Relaxed crystal structures

SnSiO3 (P2/c), relaxed in r2SCAN:
{"group": "P2/c", "cell": {"a": 5.339, "b": 4.773, "c": 5.379, "beta": 103.46}, "sites": [["Sn", "2e", 0, 0.2169, 0.25], ["Si", "2f", 0.5, 0.7019, 0.25], ["O", "2b", 0.5, 0.5, 0], ["O", "4g", 0.2413, 0.1108, 0.6637]]}

SrSiO3 (C2/c), relaxed in r2SCAN:
{"group": "C2/c", "cell": {"a": 10.339, "b": 10.491, "c": 5.135, "beta": 97.38}, "sites": [["Sr", "4e", 0, 0.8952, 0.25], ["Sr", "4e", 0, 0.3209, 0.25], ["Si", "8f", 0.2836, 0.0872, 0.2358], ["O", "8f", 0.128, 0.0994, 0.1992], ["O", "8f", 0.3663, 0.2117, 0.3131], ["O", "8f", 0.3343, 0.0241, -0.0351]]}

CuNbO3 (R-3), relaxed in r2SCAN:
{"group": "R-3", "cell": {"a": 5.259, "c": 14.245}, "sites": [["Cu", "6c", 0, 0, 0.372], ["Nb", "6c", 0, 0, 0.1477], ["O", "18f", 0.3195, 0.0248, 0.2436]]}

RbNbO3 (R3m), relaxed in r2SCAN:
{"group": "R3m", "cell": {"a": 5.778, "c": 7.116}, "sites": [["Rb", "3a", 0, 0, 0], ["Nb", "3a", 0, 0, 0.5182], ["O", "9b", 0.1705, 0.8295, 0.3159]]}

RbNbO3 (Amm2), relaxed in r2SCAN:
{"group": "Amm2", "cell": {"a": 3.981, "b": 5.865, "c": 5.907}, "sites": [["Rb", "2a", 0, 0, 0], ["Nb", "2b", 0.5, 0, 0.5219], ["O", "2a", 0, 0, 0.4762], ["O", "4e", 0.5, 0.2605, 0.2259]]}

NaNbO3 (R-3), relaxed in r2SCAN:
{"group": "R-3", "cell": {"a": 5.342, "c": 15.539}, "sites": [["Na", "6c", 0, 0, 0.358], ["Nb", "6c", 0, 0, 0.1481], ["O", "18f", 0.3224, 0.0522, 0.2389]]}

AgNbO3 (C2/m), relaxed in r2SCAN:
{"group": "C2/m", "cell": {"a": 9.53, "b": 8.336, "c": 7.194, "beta": 94.41}, "sites": [["Ag", "4g", 0, 0.1883, 0], ["Ag", "4i", 0.2395, 0, 0.2108], ["Nb", "4h", 0, 0.202, 0.5], ["Nb", "4i", 0.2579, 0, 0.7268], ["O", "4i", 0.1261, 0, 0.4503], ["O", "4i", 0.3364, 0, 0.9619], ["O", "8j", 0.1101, 0.1705, 0.7478], ["O", "8j", 0.1247, 0.3391, 0.391]]}

AgNbO3 (Pbcm), relaxed in r2SCAN:
{"group": "Pbcm", "cell": {"a": 5.575, "b": 5.638, "c": 15.578}, "sites": [["Ag", "4c", 0.2586, 0.75, 0], ["Ag", "4d", 0.2623, 0.7801, 0.25], ["Nb", "8e", 0.2435, 0.2819, 0.125], ["O", "4c", 0.3087, 0.25, 0], ["O", "4d", 0.1949, 0.2286, 0.25], ["O", "8e", 0.5415, 0.0341, 0.1398], ["O", "8e", 0.961, 0.4588, 0.1102]]}
